Relaxed structures: amorphous SiO2/HfO2 with an oxide layer of 50% Dy and 50% Te

Each slab has the added oxide between SiO2 below and HfO2 above. Learned potentials melted, quenched and relaxed it. DFT then relaxed only its middle, for up to 12 steps.

A slab (Dy4Hf24O110Si24Te4), relaxed in r2SCAN:
166
Lattice="10.5 0 0 0 10.5 0 0 0 30" pbc="T T F"
O 3.78 10.468 5.334
O 1.109 0.936 5.412
O 9.047 0.356 5.623
O 6.567 9.819 5.593
O 8.426 7.992 5.751
Si 2.573 0.771 6.093
Si 8.095 9.594 6.125
Si 10.237 1.318 6.247
O 6.473 6.124 6.25
O 10.096 2.97 6.258
Si 5.128 10.182 6.258
O 3.135 2.263 6.432
O 8.878 5.301 6.497
Si 7.968 6.648 6.607
O 5.051 3.951 6.777
O 5.435 1.147 6.94
O 4.681 8.892 7.143
Si 4.541 2.48 7.228
Si 9.962 4.317 7.22
Si 5.628 5.337 7.4
O 0.673 5.413 7.499
O 2.347 10.496 7.529
O 8.275 9.634 7.738
O 10.433 0.871 7.802
O 2.32 7.533 7.918
O 4.578 6.407 8.008
O 7.896 7.128 8.176
Si 3.906 7.888 8.157
Si 0.96 6.769 8.393
O 10.276 7.886 8.381
Si 1.273 0.52 8.633
O 6.603 4.826 8.599
O 9.624 3.639 8.667
Si 8.754 8.41 8.689
O 4.354 2.448 8.834
O 1.804 1.916 9.254
O 4.072 8.61 9.578
Si 3.125 2.647 9.867
O 1.158 6.305 9.933
O 0.986 9.996 9.854
O 2.753 4.22 10.052
O 8.425 8.926 10.139
Si 6.922 5.231 10.156
Si 9.322 3.636 10.27
O 8.507 5.027 10.465
O 6.574 6.782 10.514
O 8.359 2.414 10.809
Si 2.274 5.539 10.822
O 3.571 6.481 11.04
Si 3.781 8.082 11.06
O 3.549 2.007 11.242
O 0.1 3.578 11.289
O 6.176 4.359 11.325
Si 1.098 9.622 11.441
O 2.466 8.769 11.669
Si 8.792 9.13 11.675
O 10.326 8.676 11.874
Si 6.386 7.44 11.98
O 5.085 8.386 11.955
O 8.58 0.145 12.112
Si 8.074 1.658 12.225
O 1.624 5.357 12.306
O 1.135 0.342 12.448
O 7.696 8.258 12.481
O 6.493 1.667 12.71
Si 0.623 4.151 12.742
Si 5.973 4.699 12.919
Dy 2.812 1.448 13.027
O 6.173 6.315 13.098
O 4.549 4.28 13.432
O 4.447 10.463 13.387
O 8.923 2.294 13.46
O 9.843 4.691 13.607
O 1.547 3.189 13.688
O 7.194 4.176 13.915
Te 5.679 0.909 14.338
Si 8.703 3.703 14.255
Te 2.758 8.168 14.76
O 4.316 2.087 14.914
Dy 3.239 4.109 15.085
O 3.046 6.366 15.195
Te 8.016 7.312 15.276
O 8.945 3.485 15.84
O 6.278 7.818 15.847
O 3.875 9.258 15.815
O 1.366 8.065 16.019
O 8.948 8.746 15.968
O 1.155 4.398 16.391
O 8.19 6.061 16.602
O 9.318 1.05 16.909
Hf 0.13 2.674 16.873
Dy 0.063 9.665 17.086
O 1.555 1.244 17.246
O 3.571 4.671 17.188
Hf 1.943 6.127 17.189
Hf 5.226 8.714 17.256
O 6.423 10.338 17.393
O 3.608 7.402 17.728
Dy 7.996 4.394 17.903
O 0.434 6.851 18.314
Hf 7.887 0.676 18.367
O 9.872 3.174 18.573
O 4.387 2.268 18.803
O 6.003 5.311 18.831
O 1.557 9.522 18.806
Hf 2.712 0.959 18.942
O 7.154 2.581 18.876
O 4.103 9.754 18.888
O 9.314 9.787 18.867
Hf 3.58 4.223 19.11
O 6.342 8.148 19.084
O 1.988 3.013 19.392
O 2.387 5.836 19.409
O 8.486 5.96 19.417
Hf 2.821 7.973 19.506
Te 6.775 6.507 20.055
O 6.848 0.472 20.198
Hf 5.698 2.326 20.344
Hf 10.483 6.372 20.27
Hf 0.252 2.594 20.45
Hf 0.129 9.663 20.424
O 1.495 0.831 20.494
Hf 5.428 9.646 20.483
O 4.629 4.057 20.82
O 1.316 7.904 20.773
O 4.35 0.834 20.928
O 9.552 0.998 20.887
O 10.021 4.422 20.922
O 9.371 7.934 20.924
O 4.271 7.964 20.896
O 0.319 2.619 22.562
O 5.572 2.619 22.567
O 0.322 6.115 22.56
O 5.571 6.12 22.568
O 0.321 9.616 22.562
O 5.574 9.616 22.566
O 3.046 2.622 22.764
O 8.292 2.62 22.755
O 3.045 6.122 22.762
O 8.294 6.122 22.755
O 3.044 9.623 22.764
O 8.296 9.62 22.756
Hf 9.409 0.872 23.044
Hf 9.409 4.371 23.041
Hf 9.41 7.871 23.043
Hf 4.16 0.872 23.055
Hf 4.16 4.373 23.052
Hf 4.158 7.873 23.054
Hf 1.573 2.62 24.148
Hf 6.826 2.618 24.149
Hf 1.572 6.119 24.148
Hf 6.827 6.121 24.149
Hf 1.571 9.62 24.149
Hf 6.828 9.617 24.149
O 0.28 0.87 24.517
O 5.534 0.87 24.524
O 0.279 4.371 24.516
O 5.533 4.373 24.525
O 0.279 7.871 24.517
O 5.532 7.875 24.524
O 2.72 0.871 24.579
O 7.975 0.869 24.571
O 2.721 4.371 24.576
O 7.973 4.371 24.568
O 2.718 7.871 24.577
O 7.976 7.869 24.573

A slab (Dy4Hf24O110Si24Te4), relaxed in r2SCAN:
166
Lattice="10.5 0 0 0 10.5 0 0 0 30" pbc="T T F"
O 0.8 4.905 5.404
O 2.121 7.28 5.387
O 0.813 2.128 5.749
O 3.674 9.359 5.693
O 4.831 1.484 5.797
O 10.127 7.461 5.758
O 3.021 3.514 5.864
Si 0.868 6.426 5.971
O 6.137 9.443 6.028
Si 1.425 3.586 6.152
O 0.05 10.174 6.162
Si 4.831 10.38 6.271
Si 3.241 7.932 6.359
O 5.405 4.219 6.537
O 4.287 6.705 6.544
Si 4.372 2.923 6.553
Si 9.913 8.779 6.712
O 6.742 6.724 6.78
Si 0.687 0.964 6.899
O 8.355 8.876 6.942
Si 6.857 8.357 7.024
Si 5.452 5.758 7.151
O 2.126 0.716 7.641
O 1.055 6.288 7.59
O 1.073 3.748 7.727
O 2.691 8.242 7.877
O 4.603 10.493 7.864
O 10.264 1.556 8.122
O 4.023 2.496 8.096
O 0.096 8.623 8.174
Si 3.498 0.993 8.494
Si 1.317 7.613 8.48
O 6.269 8.581 8.51
O 5.309 5.519 8.757
Si 0.381 2.865 8.882
O 9.564 3.701 9.219
O 6.709 3.223 9.494
Si 5.644 4.331 9.818
O 3.312 0.911 10.059
O 1.35 7.317 10.069
Si 6.301 8.643 10.136
O 1.179 2.686 10.309
O 4.221 3.896 10.495
O 7.742 9.299 10.559
O 5.065 9.582 10.619
Dy 8.379 3.907 10.819
O 6.48 5.067 11.095
O 6.115 7.347 11.057
Si 3.7 10.247 11.072
O 2.4 9.342 11.268
Si 1.212 8.251 11.376
O 10.242 8.928 11.462
O 10.357 4.619 11.747
Si 8.785 9.571 11.745
Si 0.912 3.436 11.754
O 8.928 0.665 11.985
Si 3.968 4.079 12.066
Si 5.965 6.193 12.289
O 2.414 3.733 12.41
O 3.954 0.534 12.491
O 4.359 5.65 12.455
O 0.146 2.379 12.825
O 1.521 7.474 12.764
O 7.878 2.785 12.935
O 5.073 3.164 12.906
Si 9.188 1.738 13.178
O 8.236 8.988 13.184
O 6.736 5.106 13.486
O 6.061 7.415 13.487
Si 6.517 3.508 13.639
Si 6.943 8.584 14.129
O 3.34 8.884 14.18
O 5.931 9.956 14.15
Te 4.175 0.06 14.27
Si 1.92 7.989 14.251
O 9.195 1.15 14.665
O 0.736 8.752 14.958
O 6.328 2.921 15.142
Te 0.419 4.545 15.095
O 2.448 6.674 15.066
Te 4.171 5.822 15.168
O 3.369 4.172 15.448
O 9.172 3.939 15.451
O 7.583 8.446 15.578
Dy 9.443 9.659 15.671
O 0.941 2.855 15.82
Hf 9.466 2.261 16.74
O 0.547 5.522 16.672
O 0.054 0.612 16.915
O 7.779 0.86 16.877
O 4.528 0.956 16.874
Dy 2.87 2.574 16.887
O 4.552 6.162 16.947
Hf 6.165 2.126 16.973
Te 7.612 5.439 17.604
O 7.671 3.514 17.663
O 4.982 3.412 18.134
O 10.255 3.337 18.305
O 9.247 8.964 18.418
O 2.438 3.972 18.545
O 2.51 1.316 18.626
O 2.391 6.452 18.632
O 5.883 9.145 18.633
Hf 0.706 5.263 18.71
O 9.105 5.861 18.666
O 2.591 9.269 18.713
Hf 7.669 10.241 18.735
Hf 4.096 5.36 18.776
Dy 0.655 0.057 18.946
O 6.254 5.727 18.89
Hf 4.211 0.042 19.023
O 6.224 1.26 19.003
O 9.023 1.156 19.227
O 0.533 6.763 20.127
Hf 2.382 7.896 20.131
Hf 2.404 2.664 20.215
Hf 9.567 2.788 20.188
Hf 5.779 2.885 20.156
O 4.254 6.817 20.212
Hf 9.353 7.847 20.209
Hf 5.984 7.863 20.26
O 4.177 1.559 20.448
O 0.74 1.595 20.521
O 7.668 3.58 20.571
O 4.184 4.146 20.587
O 0.707 4.15 20.579
O 7.679 6.935 20.614
O 7.68 9.478 20.622
O 0.64 9.185 20.664
O 4.241 9.332 20.682
O 2.434 2.928 22.291
O 5.931 2.929 22.293
O 9.433 2.924 22.295
O 2.433 8.176 22.307
O 5.932 8.177 22.307
O 9.432 8.173 22.306
O 2.434 0.202 22.495
O 5.936 0.202 22.497
O 9.434 0.197 22.5
O 2.433 5.454 22.492
O 5.939 5.454 22.497
O 9.435 5.452 22.493
Hf 0.684 4.339 22.777
Hf 4.184 4.342 22.777
Hf 7.686 4.34 22.78
Hf 0.685 9.588 22.791
Hf 4.184 9.589 22.791
Hf 7.683 9.587 22.793
Hf 2.435 1.678 23.877
Hf 5.935 1.678 23.878
Hf 9.435 1.673 23.879
Hf 2.434 6.921 23.886
Hf 5.936 6.923 23.888
Hf 9.436 6.92 23.886
O 0.687 2.968 24.248
O 4.181 2.97 24.248
O 7.68 2.966 24.25
O 0.685 0.53 24.309
O 4.185 0.531 24.307
O 7.685 0.528 24.312
O 0.684 5.774 24.308
O 4.184 5.775 24.306
O 7.69 5.773 24.311
O 0.684 8.215 24.262
O 4.183 8.215 24.262
O 7.68 8.214 24.264

A slab (Dy4Hf24O110Si24Te4), relaxed in r2SCAN:
166
Lattice="10.5 0 0 0 10.5 0 0 0 30" pbc="T T F"
O 8.537 1.519 5.418
O 7.318 6.586 5.52
O 7.627 9.33 5.454
O 9.685 7.836 5.65
O 8.149 4.062 5.693
O 0.241 3.421 5.761
O 1.026 5.926 5.924
Si 7.677 0.293 6.149
Si 9.214 2.897 6.077
O 5.529 4.662 6.065
Si 8.112 7.9 6.084
O 2.837 4.144 6.312
Si 7.079 5.138 6.254
Si 0.442 7.311 6.503
O 6.146 0.677 6.582
Si 1.261 4.443 6.562
O 1.574 8.473 6.769
Si 4.309 4.074 6.99
O 4.557 2.524 7.303
O 8.451 0.153 7.566
O 9.367 2.627 7.675
O 7.882 7.853 7.705
O 7.405 5.312 7.846
Si 5.653 1.527 7.901
O 10.353 6.924 7.954
O 3.285 7.091 8.066
O 0.984 4.418 8.181
Si 2.449 8.462 8.152
Si 8.473 1.536 8.435
O 4.376 4.827 8.425
O 7.002 2.208 8.505
O 3.362 9.729 8.5
Si 7.291 6.694 8.694
O 5.745 7.101 8.843
Si 4.351 6.326 9.001
O 5.187 0.707 9.207
Si 0.071 7.58 9.434
O 1.469 8.384 9.432
Si 0.799 4.718 9.763
O 8.971 0.945 9.861
O 9.539 8.72 9.95
Si 4.071 10.264 9.852
O 8.01 6.449 10.098
O 0.233 6.188 10.225
O 10.286 3.736 10.548
O 3.893 6.411 10.529
O 2.203 4.531 10.555
O 4.674 9.036 10.749
Si 9.269 10.113 10.739
O 3.135 0.614 10.88
Si 2.929 5.604 11.529
Si 7.579 5.967 11.59
O 0.01 0.022 11.686
O 6.088 5.412 11.661
O 8.066 9.835 11.777
Si 9.949 4.005 12.128
O 8.57 4.842 12.192
O 1.952 6.703 12.204
Si 4.631 8.699 12.341
Si 3.056 0.579 12.503
O 7.609 7.307 12.518
O 9.855 2.49 12.693
O 3.668 4.754 12.738
Si 0.089 1.059 12.916
Si 7.488 8.871 12.919
O 3.301 9.481 12.942
O 4.548 7.237 13.043
O 5.947 9.337 13.022
O 1.689 1.173 13.118
O 0.5 4.796 13.084
O 4.19 1.448 13.236
Si 0.988 6.343 13.474
Te 5.258 5.374 13.592
O 10.217 7.328 13.615
O 9.908 0.555 14.3
O 8.083 8.928 14.444
O 1.897 6.468 14.806
O 5.371 2.937 14.985
Te 4.051 1.625 15.212
Te 8.864 7.247 15.189
O 4.71 6.133 15.334
Dy 3.587 8.116 15.271
O 4.602 10.32 15.377
Te 9.322 1.913 15.58
O 7.518 1.374 15.773
O 7.093 4.883 16.047
O 10.133 7.946 16.344
Dy 6.5 9.89 16.706
Hf 6.494 3.154 16.79
O 9.984 4.886 16.758
O 7.592 7.735 16.765
O 5.104 8.124 16.822
Dy 1.156 6.35 16.926
O 10.046 1.011 16.967
Hf 6.067 6.253 17.109
O 2.545 8.166 17.14
O 5.073 1.614 17.233
O 5.204 4.325 17.794
O 8.051 2.911 18.075
O 7.875 10.229 18.355
Hf 9.262 4.619 18.509
O 2.389 5.752 18.59
Dy 9.082 8.248 18.605
Hf 3.843 8.422 18.67
O 5.338 9.893 18.673
O 7.536 5.884 18.803
O 10.371 6.448 18.81
O 10.479 2.993 18.904
O 4.936 6.637 18.871
Hf 9.348 1.178 19.028
O 10.435 9.925 18.95
Hf 4.222 1.166 19.061
O 2.811 10.332 19.174
O 3.05 2.793 19.333
Hf 3.915 4.726 19.386
O 2.46 8.017 20.114
O 7.697 8.252 20.27
Hf 6.745 10.076 20.345
Hf 1.265 3.144 20.445
Hf 1.229 6.393 20.374
Hf 6.379 6.678 20.421
Hf 1.237 9.732 20.404
O 8.134 0.965 20.554
O 5.2 1.058 20.725
O 0.449 1.218 20.736
O 10.395 4.712 20.77
O 5.287 4.931 20.808
O 5.199 8.287 20.814
O 2.481 4.778 20.874
O 0.042 8.137 20.876
O 1.194 2.966 22.502
O 6.442 2.971 22.482
O 1.193 6.471 22.505
O 6.44 6.475 22.484
O 1.194 9.973 22.504
O 6.439 9.982 22.48
O 3.913 2.973 22.686
O 9.167 2.968 22.69
O 3.91 6.475 22.682
O 9.167 6.472 22.692
O 3.91 9.974 22.683
O 9.167 9.971 22.688
Hf 5.03 1.224 22.964
Hf 10.285 1.22 22.984
Hf 5.029 4.724 22.965
Hf 10.282 4.72 22.987
Hf 5.027 8.226 22.963
Hf 10.283 8.222 22.987
Hf 2.449 2.97 24.084
Hf 7.69 2.969 24.07
Hf 2.449 6.472 24.085
Hf 7.69 6.473 24.071
Hf 2.449 9.972 24.085
Hf 7.69 9.973 24.069
O 6.398 1.229 24.441
O 6.397 4.726 24.438
O 6.397 8.231 24.434
O 1.154 1.224 24.462
O 3.598 1.221 24.502
O 8.84 1.219 24.503
O 1.152 4.721 24.461
O 3.596 4.724 24.5
O 8.836 4.719 24.502
O 1.153 8.223 24.462
O 3.597 8.222 24.501
O 8.837 8.223 24.504

A slab (Dy4Hf24O110Si24Te4), relaxed in r2SCAN:
166
Lattice="10.5 0 0 0 10.5 0 0 0 29" pbc="T T F"
O 8.168 8.371 5.05
O 0.289 7.352 5.051
O 7.539 0.433 5.209
O 5.524 9.154 5.181
O 8.546 5.795 5.259
O 2.95 8.216 5.256
O 7.878 3.098 5.585
Si 9.219 7.242 5.584
Si 7.068 9.426 5.651
O 3.415 0.221 5.911
Si 4.06 9.236 5.91
O 9.895 1.526 5.978
O 10.325 4.081 5.956
Si 1.636 7.568 5.977
Si 8.265 1.59 6.086
O 1.94 2.366 6.104
Si 8.732 4.411 6.077
Si 0.412 2.685 6.521
O 2.099 6.208 6.75
Si 2.875 1.327 6.955
O 9.375 7.399 7.201
O 1.203 8.597 7.167
O 7.112 9.356 7.283
O 4.313 8.902 7.462
O 4.19 2.051 7.601
O 8.316 4.594 7.621
O 7.849 1.303 7.665
O 9.588 9.929 7.915
Si 10.303 8.498 7.965
O 1.874 0.763 8.145
O 0.317 2.795 8.15
O 5.764 4.244 8.15
O 3.12 4.274 8.175
Si 2.657 5.803 8.225
Si 8.041 10.284 8.251
Si 4.426 3.384 8.504
O 3.954 6.67 8.681
Si 7.255 4.373 8.809
Si 4.233 8.254 8.922
Si 0.895 1.616 9.187
O 1.475 5.98 9.324
O 10.425 8.105 9.496
O 7.574 3.057 9.722
O 5.641 8.539 9.698
O 7.461 5.615 9.841
O 3.008 8.9 9.76
O 10.194 0.745 9.87
O 7.761 10.186 9.861
O 4.466 3.028 10.059
O 5.314 0.561 10.309
Si 0.586 6.893 10.321
O 1.683 2.087 10.547
Si 6.187 9.739 10.637
O 9.898 5.999 10.945
Si 9.152 0.206 10.987
Si 4.93 1.917 11.125
Si 8.309 5.699 11.231
Si 7.679 2.827 11.332
Si 2.59 8.838 11.344
O 1.525 7.582 11.457
O 8.585 1.549 11.684
O 1.923 10.251 11.757
O 6.206 2.511 11.908
O 9.406 9.48 11.895
Si 2.152 1.35 11.965
O 8.318 4.19 11.952
O 3.738 1.644 12.146
O 3.963 8.523 12.119
O 6.654 9.556 12.095
O 7.615 6.577 12.343
O 1.46 1.926 13.305
Dy 8.043 8.498 13.396
Te 4.392 7.221 13.571
O 9.804 6.834 13.736
Te 0.902 5.852 13.767
O 10.341 4.335 14.085
O 6.889 3.657 14.347
O 2.706 7.662 14.262
O 5.679 8.362 14.331
Hf 8.359 5.106 14.384
Si 1.871 2.003 14.92
O 9.388 9.517 14.958
O 7.463 6.662 15.148
O 2.794 0.714 15.235
O 2.565 3.42 15.377
O 5.151 1.866 15.558
O 1.082 6.092 15.629
O 4.477 6.294 15.626
Te 6.989 2.3 15.654
O 0.589 1.972 15.96
O 8.813 4.376 16.149
Te 9.627 8.146 16.205
O 1.027 8.765 16.34
Hf 5.987 7.592 16.381
O 4.124 8.869 16.413
Hf 2.608 7.379 16.485
Dy 4.312 4.153 16.571
O 7.582 8.856 16.601
Hf 4.126 0.321 16.668
Dy 0.592 4.129 16.795
O 6.544 3.466 17.05
Dy 0.542 0.213 17.365
O 2.724 5.415 17.358
O 6.324 6.022 17.761
O 5.944 0.657 17.857
O 2.635 0.789 17.894
O 8.943 0.84 17.91
O 9.418 6.142 17.946
Hf 8.002 4.666 18.11
O 9.669 8.871 18.152
O 5.724 8.498 18.317
O 9.713 3.513 18.416
O 2.339 7.624 18.433
Hf 7.521 9.818 18.409
O 4.315 2.988 18.545
O 1.801 3.815 19.038
Hf 2.427 5.867 19.326
Hf 5.809 1.973 19.453
Hf 9.196 1.998 19.532
Hf 2.549 2.062 19.511
O 7.444 3.224 19.507
Hf 9.45 7.249 19.547
Hf 6.067 7.047 19.573
O 0.637 1.121 19.711
O 7.731 8.399 19.814
O 7.797 5.898 19.974
O 4.32 5.993 20.026
O 7.554 0.693 20.05
O 4.199 0.938 20.141
O 0.583 6.145 20.105
O 2.431 1.989 21.696
O 5.928 1.986 21.694
O 9.431 1.984 21.694
O 2.424 7.237 21.69
O 5.93 7.235 21.692
O 9.433 7.234 21.692
O 2.429 4.711 21.885
O 5.931 4.709 21.886
O 9.43 4.706 21.881
O 2.431 9.963 21.887
O 5.93 9.959 21.884
O 9.43 9.958 21.883
Hf 0.681 0.579 22.177
Hf 4.181 0.58 22.178
Hf 7.681 0.577 22.176
Hf 0.679 5.829 22.174
Hf 4.18 5.827 22.173
Hf 7.682 5.826 22.174
Hf 2.429 3.243 23.278
Hf 5.93 3.241 23.277
Hf 9.43 3.242 23.276
Hf 2.429 8.491 23.274
Hf 5.929 8.492 23.274
Hf 9.43 8.491 23.275
O 0.68 1.951 23.649
O 7.68 1.95 23.646
O 0.679 7.2 23.648
O 4.176 7.201 23.641
O 7.682 7.2 23.644
O 4.181 1.952 23.651
O 0.678 4.393 23.703
O 4.179 4.393 23.703
O 7.681 4.392 23.704
O 0.679 9.642 23.704
O 4.18 9.642 23.703
O 7.679 9.641 23.703

A slab (Dy4Hf24O110Si24Te4), relaxed in r2SCAN:
166
Lattice="10.5 0 0 0 10.5 0 0 0 30" pbc="T T F"
O 8.62 4.161 5.393
O 5.714 4.137 5.585
O 0.747 5.16 5.551
O 2.702 7.331 5.678
O 5.277 7.773 5.864
O 3.892 2.138 6.012
O 7.341 6.293 6.002
Si 7.195 4.681 6.063
Si 10.064 4.243 6.212
O 3.81 9.864 6.19
O 3.202 4.806 6.301
Si 2.022 5.938 6.267
Si 4.367 3.67 6.435
Si 3.845 8.242 6.432
O 0.061 2.708 6.561
Si 6.628 7.547 6.718
O 7.486 8.92 6.65
O 9.301 0.423 6.831
Si 3.911 0.792 6.97
Si 8.727 9.537 7.482
O 7.202 4.192 7.601
O 1.394 6.51 7.65
O 9.757 8.275 7.564
Si 9.943 1.676 7.685
O 9.688 4.899 7.663
O 2.667 0.768 7.981
O 5.21 1.019 7.966
O 4.679 3.568 8.025
O 3.847 7.892 8.036
O 6.277 7.185 8.285
Si 0.535 7.675 8.37
Si 8.517 4.153 8.52
O 8.979 2.593 8.637
O 1.433 8.998 8.614
O 0.371 0.977 8.817
O 8.257 10.079 8.932
Si 1.675 0.043 9.018
Si 5.148 2.332 8.953
Si 4.896 7.31 9.143
O 4.241 5.96 9.68
O 10.414 7.103 9.726
O 3.756 2.166 9.881
O 8.377 4.864 9.93
O 6.216 2.46 10.183
O 5.169 8.304 10.381
Si 8.614 9.997 10.517
O 2.046 10.338 10.619
O 1.777 5.63 10.736
O 10.105 9.612 10.947
Si 3.372 5.68 11.017
O 8.481 0.964 11.144
Si 0.573 6.638 11.111
O 7.641 8.894 11.203
O 5.78 0.147 11.267
Si 3.394 2.729 11.34
O 3.868 4.248 11.508
Si 8.76 4.769 11.488
Si 6.054 9.075 11.491
Si 5.966 1.687 11.649
Si 1.041 9.559 11.667
O 9.308 3.314 11.892
O 9.906 5.847 11.907
O 1.185 7.939 11.894
O 2.019 2.43 12.056
O 7.353 5.024 12.243
O 3.62 6.747 12.156
Si 8.663 1.938 12.422
O 4.509 2.006 12.38
O 7.059 2.125 12.765
O 5.671 8.683 13.012
O 1.233 10.248 13.15
O 7.801 7.076 13.626
O 9.531 1.399 13.651
Dy 2.625 1.485 13.838
Si 7.284 5.511 13.774
Dy 4.226 7.337 13.961
O 5.764 5.605 14.38
O 8.26 9.654 14.456
O 8.338 4.659 14.654
Hf 10.178 10.352 14.751
Te 7.165 8.263 14.923
O 4.21 0.647 15.217
O 2.829 3.325 15.235
O 0.146 8.391 15.15
O 3.256 6.002 15.452
Te 1.533 4.703 15.572
O 3.241 8.639 15.67
O 1.507 0.663 15.757
Dy 4.782 4.388 16.061
O 0.159 3.398 16.16
O 8.148 7.237 16.207
Te 3.199 10.326 16.548
Hf 8.788 4.646 16.584
O 9.619 0.265 16.654
O 10.325 6.032 16.719
O 6.842 4.528 16.833
Te 10.04 7.921 16.869
Hf 3.215 7.099 17.305
O 2.139 5.073 17.4
Hf 0.034 1.761 17.543
O 4.895 6.039 17.515
O 1.452 8.163 17.657
O 8.873 2.939 17.758
O 4.415 8.608 18.038
O 4.991 3.484 18.322
O 1.426 2.849 18.621
Hf 6.235 5.135 18.686
O 8.251 8.25 18.77
O 8.336 5.239 18.85
O 1.31 0.03 18.968
Hf 1.563 4.949 19.45
O 2.771 6.714 19.353
O 9.805 1.499 19.574
O 7.026 1.581 19.588
Dy 8.35 10.265 19.575
O 0.162 6.651 19.712
Hf 1.4 8.462 19.734
Hf 8.561 3.136 19.772
O 3.611 1.26 19.946
Hf 5.21 2.371 19.918
O 6.354 6.714 19.945
Hf 4.998 8.24 19.903
Hf 1.721 1.592 20.115
Hf 8.672 6.965 20.055
O 2.992 4.035 20.437
O 6.632 3.959 20.402
O 10.269 4.081 20.411
O 6.458 9.453 20.429
O 3.178 9.095 20.482
O 10.082 9.135 20.482
O 1.408 2.706 22.034
O 4.907 2.711 22.031
O 8.415 2.706 22.033
O 1.411 7.955 22.041
O 4.91 7.959 22.039
O 8.419 7.954 22.042
O 1.409 5.233 22.234
O 4.911 5.237 22.226
O 8.412 5.234 22.231
O 1.407 10.483 22.236
O 4.908 10.485 22.231
O 8.411 10.481 22.235
Hf 3.16 4.123 22.515
Hf 6.66 4.124 22.514
Hf 10.161 4.121 22.519
Hf 3.157 9.371 22.524
Hf 6.659 9.372 22.523
Hf 10.161 9.369 22.527
Hf 1.408 1.46 23.621
Hf 4.908 1.461 23.615
Hf 8.409 1.458 23.619
Hf 1.411 6.706 23.626
Hf 4.912 6.707 23.621
Hf 8.414 6.705 23.625
O 3.159 0.315 24.046
O 6.657 0.314 24.044
O 10.157 0.312 24.049
O 3.157 2.756 23.99
O 6.657 2.754 23.985
O 10.158 2.754 23.995
O 3.164 5.56 24.043
O 6.661 5.561 24.042
O 10.16 5.559 24.047
O 3.159 8.003 23.997
O 6.662 8.003 23.995
O 10.164 8.001 24.004
